Relaxed structures from a DFT study of an O vacancy near the interface of amorphous HfO2 on amorphous InGaZnO4

They can include metastable forms and reference structures, such as a clean host or a free molecule. Learned potentials proposed many of the starting structures, and made any amorphous part.

A reaction's end (Ga20H2Hf40In20O159Zn20, charge +2), relaxed in r2SCAN:
261
Lattice="11 0 0 0 11 0 0 0 26.3517" pbc="T T T"
O 7.904 1.038 0.043
O 6.085 8.408 0.091
In 1.742 9.346 0.23
O 4.393 5.724 0.442
O 5.21 0.096 0.468
Ga 0.898 4.369 0.727
O 3.455 8.291 0.678
In 9.53 2.189 0.89
O 10.404 5.628 0.874
Zn 5.262 2.036 0.995
O 0.232 7.995 1.127
O 7.655 9.788 1.535
Zn 7.011 7.529 1.592
O 7.206 5.455 1.687
In 4.862 9.591 1.831
In 1.916 1.071 1.922
In 9.723 9.586 1.87
O 0.774 10.321 1.858
O 0.82 2.886 2.006
O 1.863 5.404 2
Zn 7.29 0.604 2.074
O 3.7 2.181 2.206
Ga 9.024 5.541 2.22
In 3.659 6.624 2.204
O 6.674 2.442 2.328
O 8.813 7.482 2.318
Ga 0.678 6.812 2.489
O 9.265 3.695 2.621
O 9.277 0.889 2.654
O 5.381 7.769 2.777
O 3.236 10.482 2.84
Zn 2.962 3.8 2.889
Zn 6.21 4.218 2.867
O 2.019 7.851 3.163
O 5.88 10.88 3.414
O 4.542 4.902 3.467
O 10.484 5.963 3.648
Ga 1.655 9.646 3.577
Zn 4.273 0.976 3.717
Zn 8.202 2.471 3.828
In 0.131 3.884 3.787
O 10.366 9.312 3.943
O 1.252 0.653 4.093
O 7.677 6.004 4.528
In 9.152 7.62 4.532
In 10.225 0.399 4.596
O 2.022 4.018 4.601
In 5.825 7.172 4.726
Ga 6.868 10.382 4.855
O 6.82 3.26 5.015
O 3.73 6.827 4.991
O 7.31 8.65 5.011
O 8.214 0.663 5.248
O 10.18 2.672 5.166
O 3.784 1.788 5.402
O 2.148 9.494 5.439
In 3.695 4.793 5.538
Ga 7.292 4.805 5.864
Zn 5.509 2.148 6.039
In 2.072 0.645 6.067
Ga 3.063 8.06 6.125
O 6.015 0.108 6.343
O 5.661 5.56 6.363
O 9.943 7.547 6.502
O 0.021 10.776 6.504
Zn 0.414 8.84 6.746
O 4.798 8.516 6.753
Ga 10.63 3.097 6.899
Ga 7.8 0.97 7.095
O 8.389 4.896 7.344
O 0.113 4.804 7.381
O 1.857 7.509 7.382
O 1.034 1.98 7.541
Ga 4.921 10.183 7.51
O 3.251 4.42 7.602
Ga 9.781 6.119 7.604
O 6.518 2.25 7.71
Zn 5.72 7.033 7.677
O 9.253 2.173 7.778
O 3.208 10.86 7.767
Zn 1.75 5.705 8.005
O 8.553 10.62 8.097
In 10.485 0.442 8.454
Zn 2.333 2.772 8.636
O 7.329 7.263 8.701
O 0.644 9.568 8.836
In 7.817 3.511 8.879
O 5.85 10.442 9.053
Ga 4.391 4.626 9.176
O 4.61 6.51 9.175
In 7.653 9.207 9.263
Ga 2.405 10.103 9.268
Zn 5.569 1.421 9.421
O 10.36 6.633 9.363
O 4.042 2.776 9.533
O 2.428 5.611 9.947
O 6.182 4.538 9.971
Ga 10.986 8.3 10.02
O 3.693 9 9.981
O 7.223 2.055 10.312
O 9.261 3.986 10.311
O 1.992 0.407 10.443
O 10.074 0.913 10.488
O 1.446 2.987 10.52
Ga 3.256 7.248 10.469
In 6.378 6.644 10.566
O 9.358 8.953 10.569
Ga 9.708 5.679 10.837
O 1.464 7.969 11.114
O 6.543 8.787 11.064
Ga 4.997 9.878 11.096
O 4.967 0.724 11.213
In 3.242 1.844 11.445
In 10.57 2.797 11.408
Ga 1.844 4.597 11.354
In 8.191 0.727 11.5
Zn 0.61 0.116 11.704
Zn 6.56 3.287 11.749
O 8.224 6.33 11.697
O 4.548 6.757 11.798
O 0.098 5.018 11.894
O 3.414 3.966 12.1
In 8.825 8.419 12.552
O 10.963 9.667 12.728
O 4.405 9.514 12.838
Ga 4.288 5.337 12.925
O 7.385 2.005 13.012
Ga 1.074 8.174 12.986
O 8.12 10.432 13.036
O 10.674 1.482 13.051
O 6.031 4.591 13.071
O 2.486 0.949 13.213
O 10.505 7.161 13.27
O 2.224 6.519 13.4
Zn 7.47 5.918 13.585
O 1.147 3.694 13.681
H 9.125 3.971 13.662
Zn 5.724 8.543 13.705
H 9.668 3.46 13.769
O 7.379 7.768 13.864
Zn 9.993 10.73 13.993
Hf 0.532 5.531 14.086
Zn 3.269 10.332 14.103
Hf 1.298 1.92 14.516
O 1.906 8.739 14.633
Hf 7.185 0.944 14.707
O 4.321 5.503 14.79
O 5.438 2.22 15.204
O 7.574 4.906 15.243
Hf 3.121 7.174 15.33
Hf 5.734 4.177 15.371
O 4.83 8.205 15.448
O 0.417 0.164 15.469
O 8.691 10.785 15.477
O 10.244 5.678 15.658
O 5.841 10.765 15.734
O 8.241 2.287 15.79
O 1.74 5.664 15.827
O 2.697 2.446 15.918
O 10.883 2.653 15.934
O 3.07 10.712 15.994
Hf 9.167 4.101 16.287
Hf 9.791 1.04 16.59
Hf 4.392 1.12 16.635
Hf 1.277 9.685 16.699
O 7.537 7.745 16.943
O 10.741 8.13 17.046
Hf 6.003 9.074 16.989
O 2.407 7.87 17.14
O 5.58 4.434 17.317
Hf 0.56 6.308 17.381
Hf 1.729 3.261 17.544
O 10.882 4.28 17.669
O 10.301 10.515 17.829
O 8.311 4.656 17.944
O 5.862 1.539 18.02
O 5.147 7.539 18.082
Hf 9.007 8.657 18.142
Hf 6.747 6.144 18.248
O 9.287 1.94 18.337
O 3.459 2.295 18.31
O 7.494 10.041 18.275
O 4.826 10.14 18.4
O 2.077 10.28 18.373
O 2.095 5.128 18.525
O 0.969 1.922 18.74
Hf 3.504 8.546 19.045
Hf 5.243 3.259 19.162
O 10.592 6.137 19.3
O 8.138 7.181 19.311
Hf 9.846 3.727 19.362
Hf 6.29 0.285 19.685
Hf 9.864 0.394 19.694
Hf 2.58 0.815 19.749
O 1.668 7.782 19.707
O 5.806 5.316 19.771
O 10.001 9.058 19.928
O 6.84 2.53 20.184
Hf 1.397 5.787 20.35
O 4.578 1.277 20.382
O 8.63 4.742 20.528
O 3.014 9.937 20.617
O 8.15 0.064 20.676
O 0.608 0.172 20.705
O 0.421 4.054 20.726
O 4.248 7.628 20.691
O 9.752 2.163 20.805
O 4.175 3.828 20.798
Hf 9.277 6.63 20.972
Hf 0.796 9.105 21.081
O 2.297 2.028 21.392
O 6.006 9.954 21.413
Hf 4.665 5.737 21.617
O 0.169 7.042 21.749
Hf 7.512 3.577 21.785
Hf 0.424 2.271 21.931
O 7.96 7.835 21.877
O 2.54 5.921 21.98
Hf 4.146 2.346 22.337
O 6.517 5.238 22.309
Hf 4.21 9.227 22.276
Hf 7.918 9.793 22.338
O 10.106 9.586 22.537
O 2.112 8.68 22.608
O 4.04 0.232 22.842
O 6.171 2.425 22.888
O 8.961 5.624 22.86
O 5.112 7.407 23.107
O 4.167 4.302 23.218
O 8.715 2.93 23.277
O 0.639 0.839 23.474
Hf 1.553 6.956 23.465
O 0.429 3.432 23.552
Hf 7.26 6.755 23.584
O 8.531 0.154 23.939
O 7.278 8.805 24.077
O 3.283 2.136 24.305
Hf 9.706 4.434 24.384
Hf 10.397 10.444 24.369
O 3.974 9.277 24.52
O 6.134 0.318 24.567
Hf 7.327 1.997 24.594
O 0.103 6.04 24.598
O 2.971 6.339 24.702
Hf 4.139 0.253 24.874
O 5.91 5.852 24.898
O 0.624 8.648 24.88
Hf 1.225 2.07 25.04
Hf 4.021 4.354 25.188
O 8.509 6.365 25.257
Hf 4.59 7.427 25.336
O 5.595 3.075 25.729
O 8.267 3.601 25.655
Hf 7.277 10.029 25.783
O 10.797 0.812 25.923
O 10.769 3.352 25.947
Hf 10.175 7.303 25.869
O 9.307 9.272 25.884
O 2.282 3.705 26.024
O 2.397 0.414 26.124
Zn 6.869 4.835 26.249

A reaction's end (Ga20H2Hf40In20O159Zn20, charge +2), relaxed in r2SCAN:
261
Lattice="11 0 0 0 11 0 0 0 26.3517" pbc="T T T"
O 7.894 1.033 0.041
O 6.074 8.403 0.089
In 1.731 9.341 0.228
O 4.383 5.719 0.44
O 5.199 0.092 0.467
Ga 0.887 4.365 0.725
O 3.444 8.287 0.676
In 9.519 2.185 0.888
O 10.393 5.622 0.872
Zn 5.251 2.032 0.993
O 0.222 7.989 1.125
O 7.644 9.783 1.533
Zn 7.001 7.526 1.59
O 7.196 5.452 1.685
In 4.851 9.586 1.829
In 1.905 1.066 1.92
In 9.713 9.581 1.867
O 0.763 10.316 1.856
O 0.809 2.881 2.004
O 1.852 5.399 1.998
Zn 7.279 0.599 2.071
O 3.689 2.176 2.203
Ga 9.013 5.537 2.218
In 3.648 6.619 2.201
O 6.663 2.438 2.326
O 8.803 7.478 2.316
Ga 0.668 6.807 2.487
O 9.254 3.691 2.62
O 9.266 0.884 2.652
O 5.371 7.765 2.774
O 3.224 10.477 2.838
Zn 2.952 3.795 2.886
Zn 6.2 4.214 2.866
O 2.008 7.847 3.162
O 5.869 10.876 3.412
O 4.531 4.898 3.464
O 10.473 5.958 3.646
Ga 1.644 9.642 3.574
Zn 4.262 0.971 3.714
Zn 8.19 2.466 3.825
In 0.12 3.879 3.785
O 10.356 9.308 3.942
O 1.24 0.649 4.09
O 7.668 6 4.525
In 9.143 7.616 4.53
In 10.214 0.395 4.594
O 2.011 4.014 4.599
In 5.815 7.168 4.723
Ga 6.857 10.379 4.853
O 6.808 3.256 5.012
O 3.72 6.824 4.988
O 7.3 8.647 5.009
O 8.202 0.66 5.245
O 10.169 2.668 5.164
O 3.773 1.784 5.4
O 2.137 9.49 5.437
In 3.685 4.79 5.534
Ga 7.282 4.801 5.861
Zn 5.497 2.145 6.036
In 2.061 0.641 6.064
Ga 3.054 8.057 6.122
O 6.004 0.105 6.34
O 5.651 5.558 6.359
O 9.932 7.544 6.501
O 0.01 10.773 6.501
Zn 0.404 8.836 6.743
O 4.787 8.515 6.75
Ga 10.619 3.094 6.897
Ga 7.787 0.967 7.093
O 8.377 4.892 7.342
O 0.102 4.8 7.378
O 1.847 7.505 7.379
O 1.023 1.977 7.539
Ga 4.91 10.181 7.508
O 3.241 4.415 7.597
Ga 9.769 6.115 7.603
O 6.506 2.247 7.708
Zn 5.713 7.031 7.673
O 9.24 2.17 7.776
O 3.197 10.859 7.766
Zn 1.74 5.701 7.997
O 8.541 10.616 8.092
In 10.472 0.438 8.45
Zn 2.323 2.766 8.633
O 7.321 7.26 8.698
O 0.633 9.566 8.835
In 7.805 3.508 8.878
O 5.84 10.44 9.051
Ga 4.376 4.627 9.174
O 4.601 6.511 9.17
In 7.642 9.204 9.261
Ga 2.394 10.102 9.266
Zn 5.555 1.42 9.418
O 10.35 6.626 9.361
O 4.029 2.776 9.534
O 2.425 5.603 9.94
O 6.169 4.536 9.967
Ga 10.976 8.294 10.016
O 3.682 8.999 9.979
O 7.209 2.054 10.31
O 9.247 3.981 10.312
O 1.981 0.402 10.445
O 10.059 0.909 10.484
O 1.433 2.983 10.516
Ga 3.247 7.246 10.464
In 6.367 6.64 10.562
O 9.349 8.948 10.564
Ga 9.697 5.674 10.836
O 1.455 7.96 11.11
O 6.532 8.783 11.061
Ga 4.987 9.875 11.094
O 4.955 0.722 11.21
Ga 1.832 4.594 11.346
In 3.23 1.841 11.446
In 10.559 2.792 11.408
In 8.178 0.727 11.498
Zn 0.592 0.108 11.696
Zn 6.546 3.286 11.746
O 8.213 6.327 11.694
O 4.537 6.753 11.793
O 0.09 5.014 11.891
O 3.394 3.963 12.106
In 8.815 8.416 12.548
O 10.95 9.659 12.723
O 4.397 9.511 12.837
Ga 4.27 5.336 12.925
O 10.668 1.469 13.044
O 7.372 2.005 13.011
Ga 1.065 8.169 12.983
O 8.108 10.43 13.032
O 6.015 4.589 13.068
O 2.482 0.949 13.217
O 10.495 7.156 13.267
O 2.218 6.513 13.398
Zn 7.457 5.915 13.581
O 1.119 3.687 13.688
H 9.066 3.909 13.664
Zn 5.716 8.54 13.703
H 9.691 3.501 13.762
O 7.371 7.765 13.862
Zn 9.981 10.724 13.989
Hf 0.523 5.529 14.085
Zn 3.26 10.329 14.101
Hf 1.285 1.911 14.516
O 1.896 8.734 14.629
Hf 7.171 0.939 14.705
O 4.311 5.501 14.79
O 5.424 2.215 15.202
O 7.564 4.896 15.236
Hf 3.112 7.172 15.329
Hf 5.723 4.171 15.367
O 4.821 8.202 15.446
O 0.404 0.156 15.467
O 8.677 10.779 15.473
O 10.233 5.672 15.656
O 5.828 10.761 15.733
O 8.225 2.28 15.791
O 1.729 5.663 15.825
O 2.683 2.441 15.918
O 10.868 2.643 15.936
O 3.057 10.707 15.993
Hf 9.157 4.093 16.283
Hf 9.775 1.032 16.589
Hf 4.38 1.116 16.634
Hf 1.265 9.681 16.699
O 7.526 7.74 16.941
O 10.729 8.124 17.044
Hf 5.993 9.069 16.987
O 2.397 7.868 17.139
O 5.57 4.428 17.314
Hf 0.548 6.302 17.378
Hf 1.717 3.255 17.545
O 10.871 4.274 17.667
O 10.291 10.509 17.828
O 8.301 4.651 17.94
O 5.85 1.534 18.019
O 5.136 7.534 18.079
Hf 8.997 8.651 18.141
Hf 6.736 6.138 18.245
O 9.274 1.933 18.337
O 3.447 2.29 18.309
O 7.484 10.036 18.273
O 4.816 10.134 18.4
O 2.065 10.276 18.372
O 2.083 5.123 18.523
O 0.957 1.917 18.742
Hf 3.493 8.541 19.044
Hf 5.232 3.254 19.16
O 10.581 6.132 19.298
O 8.127 7.176 19.309
Hf 9.834 3.721 19.359
Hf 6.279 0.28 19.683
Hf 9.854 0.388 19.693
Hf 2.569 0.81 19.748
O 1.657 7.777 19.705
O 5.795 5.311 19.768
O 9.99 9.053 19.927
O 6.829 2.525 20.183
Hf 1.386 5.782 20.348
O 4.567 1.272 20.381
O 8.618 4.737 20.525
O 3.003 9.931 20.616
O 8.139 0.059 20.675
O 0.598 0.166 20.705
O 0.408 4.05 20.724
O 4.238 7.623 20.689
O 9.74 2.158 20.804
O 4.164 3.823 20.796
Hf 9.266 6.624 20.969
Hf 0.785 9.1 21.08
O 2.286 2.024 21.392
O 5.996 9.948 21.412
Hf 4.654 5.731 21.615
O 0.158 7.037 21.747
Hf 7.502 3.571 21.784
Hf 0.413 2.267 21.929
O 7.95 7.829 21.875
O 2.529 5.916 21.978
Hf 4.135 2.341 22.335
O 6.506 5.233 22.306
Hf 4.199 9.222 22.274
Hf 7.907 9.788 22.337
O 10.095 9.58 22.536
O 2.102 8.675 22.607
O 4.029 0.227 22.841
O 6.161 2.42 22.886
O 8.95 5.617 22.858
O 5.101 7.401 23.105
O 4.156 4.297 23.216
O 8.704 2.924 23.277
O 0.628 0.835 23.472
Hf 1.542 6.951 23.463
O 0.419 3.428 23.551
Hf 7.25 6.749 23.581
O 8.52 0.148 23.938
O 7.267 8.8 24.075
O 3.273 2.131 24.304
Hf 9.694 4.429 24.383
Hf 10.386 10.439 24.367
O 3.963 9.271 24.518
O 6.123 0.313 24.565
Hf 7.315 1.993 24.593
O 0.092 6.035 24.596
O 2.96 6.334 24.701
Hf 4.129 0.248 24.872
O 5.9 5.846 24.895
O 0.613 8.643 24.878
Hf 1.214 2.065 25.038
Hf 4.01 4.349 25.186
O 8.499 6.359 25.254
Hf 4.58 7.422 25.334
O 5.585 3.07 25.726
O 8.256 3.596 25.654
Hf 7.267 10.024 25.78
O 10.786 0.808 25.922
O 10.758 3.347 25.945
Hf 10.165 7.298 25.867
O 9.296 9.267 25.883
O 2.272 3.7 26.022
O 2.386 0.409 26.122
Zn 6.858 4.831 26.248

A reaction's end (Ga20H2Hf40In20O159Zn20, charge +2), relaxed in HSE06:
261
Lattice="11 0 0 0 11 0 0 0 26.3517" pbc="T T T"
O 7.905 1.021 0.068
O 6.078 8.399 0.086
In 1.74 9.319 0.238
O 4.364 5.723 0.441
O 5.204 0.077 0.47
Ga 0.892 4.346 0.727
O 3.454 8.287 0.672
O 10.38 5.582 0.813
In 9.522 2.167 0.905
Zn 5.266 2.009 1.02
O 0.237 7.955 1.113
O 7.663 9.765 1.523
Zn 7.011 7.506 1.579
O 7.203 5.43 1.683
In 4.867 9.577 1.825
O 0.774 10.289 1.845
In 1.905 1.048 1.911
In 9.723 9.556 1.859
O 0.845 2.882 2.013
O 1.854 5.407 1.971
Zn 7.305 0.577 2.099
O 3.68 2.158 2.191
Ga 9.027 5.51 2.184
In 3.651 6.618 2.199
O 8.822 7.449 2.275
O 6.657 2.409 2.38
Ga 0.683 6.801 2.488
O 9.294 0.849 2.625
O 9.265 3.666 2.603
O 5.378 7.755 2.741
O 3.237 10.473 2.797
Zn 2.949 3.779 2.871
Zn 6.215 4.206 2.889
O 2.02 7.842 3.144
O 4.523 4.899 3.44
O 5.877 10.84 3.413
Ga 1.679 9.642 3.546
O 10.477 5.933 3.603
Zn 4.279 0.958 3.696
In 0.129 3.871 3.778
Zn 8.206 2.473 3.87
O 10.332 9.282 3.91
O 1.24 0.64 4.053
O 7.66 5.995 4.483
In 9.139 7.597 4.501
In 10.219 0.366 4.551
O 2.017 4.049 4.574
In 5.843 7.183 4.682
O 3.764 6.886 4.938
Ga 6.861 10.372 4.865
O 6.8 3.268 5.048
O 7.309 8.642 4.975
O 10.16 2.658 5.122
O 8.207 0.663 5.211
O 3.793 1.75 5.384
O 2.189 9.523 5.381
In 3.673 4.872 5.478
Ga 7.271 4.836 5.85
In 2.078 0.632 6.019
Zn 5.498 2.143 6.063
Ga 3.098 8.108 6.087
O 5.647 5.616 6.32
O 6.028 0.113 6.351
O 9.938 7.496 6.443
O 0.031 10.718 6.418
O 4.796 8.583 6.741
Zn 0.411 8.78 6.702
Ga 10.607 3.077 6.864
Ga 7.797 0.961 7.073
O 0.104 4.788 7.307
O 8.368 4.899 7.302
O 1.861 7.488 7.261
O 1.038 1.969 7.439
O 3.255 4.445 7.514
Ga 4.921 10.227 7.542
Ga 9.774 6.091 7.581
Zn 5.717 7.096 7.637
O 9.235 2.144 7.728
O 3.201 10.879 7.742
O 6.512 2.203 7.763
Zn 1.717 5.716 7.944
O 8.524 10.543 7.979
In 10.457 0.352 8.312
Zn 2.364 2.784 8.507
O 7.29 7.354 8.675
O 0.663 9.55 8.781
In 7.751 3.528 8.864
Ga 4.392 4.69 9.046
O 4.561 6.59 9.116
O 5.834 10.482 9.102
O 10.378 6.683 9.3
In 7.653 9.26 9.298
Ga 2.379 10.17 9.256
Zn 5.67 1.47 9.513
O 4.043 2.855 9.509
O 6.149 4.611 9.737
O 9.396 4.137 9.922
O 2.414 5.665 9.866
Ga 10.955 8.35 9.999
O 3.653 9.075 10.007
O 10.102 0.8 10.274
O 1.429 3.123 10.316
O 1.968 0.528 10.35
Ga 3.228 7.299 10.415
O 7.395 2.08 10.469
In 6.334 6.642 10.48
O 9.329 8.936 10.592
Ga 9.698 5.72 10.761
In 10.505 2.765 10.879
O 1.421 7.933 11.059
O 6.515 8.797 11.078
Ga 4.996 9.951 11.092
O 4.919 0.826 11.243
Ga 1.737 4.704 11.235
In 3.179 1.958 11.325
O 8.157 6.279 11.519
In 8.527 0.749 11.741
O 4.483 6.701 11.745
Zn 0.684 0.352 11.798
Zn 6.467 2.951 11.924
O 0.042 5.026 11.9
O 3.093 3.987 12.26
In 8.516 8.26 12.472
O 10.282 1.732 12.651
O 0.195 9.807 12.713
Ga 4.292 5.252 12.839
O 4.352 9.521 12.801
Ga 0.977 8.186 12.913
O 2.269 1.095 13.048
O 5.898 4.358 13.017
O 7.244 1.687 13.142
O 8.316 10.244 13.105
O 10.332 7.289 13.267
O 1.926 6.616 13.441
H 10.914 2.932 13.557
Zn 7.468 5.546 13.605
O 7.109 7.423 13.717
Zn 5.515 8.332 13.661
H 9.002 4.742 13.842
Zn 3.099 10.358 13.919
O 0.541 3.495 14.099
Hf 0.193 5.588 14.085
Zn 10.033 10.404 14.112
O 4.169 5.623 14.652
O 1.877 8.87 14.732
Hf 7.274 1.003 14.934
Hf 1.875 1.886 14.88
Hf 2.933 7.195 15.287
O 0.428 0.07 15.382
O 5.647 2.164 15.541
O 6.945 4.944 15.544
O 4.689 8.226 15.48
O 3.116 0.41 15.59
Hf 5.1 4.092 15.638
O 8.787 10.861 15.63
O 8.641 2.428 15.706
O 1.535 5.722 15.75
O 3.087 3.191 15.833
O 10.051 5.875 15.771
O 5.97 10.655 15.795
Hf 8.741 4.399 16.131
O 0.737 2.182 16.487
Hf 9.998 1.134 16.622
Hf 1.076 9.608 16.744
Hf 4.646 0.848 16.879
Hf 5.981 8.924 16.938
O 7.53 7.671 16.986
O 10.642 8.148 17.111
O 2.297 7.862 17.159
Hf 0.429 6.265 17.367
O 10.822 4.219 17.532
O 5.233 4.418 17.548
Hf 1.849 3.349 17.691
O 10.368 10.549 17.856
O 8.17 4.643 17.964
O 5.097 7.513 18.118
O 6.042 1.532 18.176
Hf 8.921 8.63 18.243
O 4.77 10.157 18.19
O 2.139 10.383 18.204
O 3.487 2.116 18.251
Hf 6.662 6.086 18.314
O 9.351 1.879 18.39
O 7.435 9.974 18.403
O 2.002 5.234 18.534
Hf 3.431 8.551 19.027
O 1.067 2.24 19.133
Hf 5.253 3.195 19.295
Hf 9.916 3.687 19.308
O 10.525 6.114 19.288
O 8.062 7.143 19.377
Hf 9.856 0.383 19.745
O 1.593 7.858 19.725
Hf 6.372 0.286 19.82
Hf 2.576 0.834 19.776
O 5.806 5.27 19.875
O 9.934 9.105 19.963
O 6.847 2.497 20.339
O 4.593 1.276 20.403
Hf 1.347 5.865 20.382
O 8.62 4.648 20.466
O 3.084 9.948 20.549
O 0.635 0.126 20.664
O 4.18 7.601 20.671
O 8.168 0.081 20.788
O 9.786 2.155 20.831
O 4.098 3.801 20.825
O 0.352 4.171 20.823
Hf 9.236 6.504 20.98
Hf 0.708 9.105 21.14
O 6.031 9.898 21.426
O 2.337 1.948 21.506
Hf 4.634 5.717 21.651
O 0.114 7.039 21.752
Hf 0.463 2.337 21.917
Hf 7.587 3.597 21.874
O 8.021 7.77 21.942
O 2.505 5.928 21.997
O 6.488 5.217 22.341
Hf 4.199 9.198 22.257
Hf 4.168 2.326 22.39
Hf 7.937 9.73 22.391
O 2.097 8.684 22.583
O 10.108 9.568 22.565
O 8.9 5.451 22.83
O 4.079 0.197 22.851
O 6.192 2.454 22.958
O 5.096 7.38 23.086
O 4.142 4.29 23.24
O 8.749 2.856 23.357
O 0.592 0.854 23.465
Hf 1.548 6.963 23.487
O 0.452 3.433 23.579
Hf 7.238 6.708 23.595
O 8.519 0.081 23.989
O 7.247 8.765 24.091
O 3.303 2.095 24.335
Hf 9.713 4.398 24.433
Hf 10.402 10.446 24.401
O 3.96 9.241 24.5
O 6.135 0.305 24.587
Hf 7.32 1.984 24.636
O 0.082 6.038 24.563
O 2.957 6.34 24.709
Hf 4.141 0.208 24.883
O 5.891 5.845 24.918
O 0.629 8.635 24.886
Hf 1.228 2.042 25.032
Hf 4.008 4.352 25.21
O 8.524 6.332 25.209
Hf 4.582 7.422 25.35
O 8.263 3.585 25.694
O 5.585 3.086 25.772
Hf 7.283 10.013 25.789
O 10.809 0.782 25.935
Hf 10.17 7.285 25.862
O 9.312 9.239 25.887
O 10.769 3.295 25.961
O 2.268 3.693 26.012
O 2.389 0.371 26.113
Zn 6.836 4.793 26.264
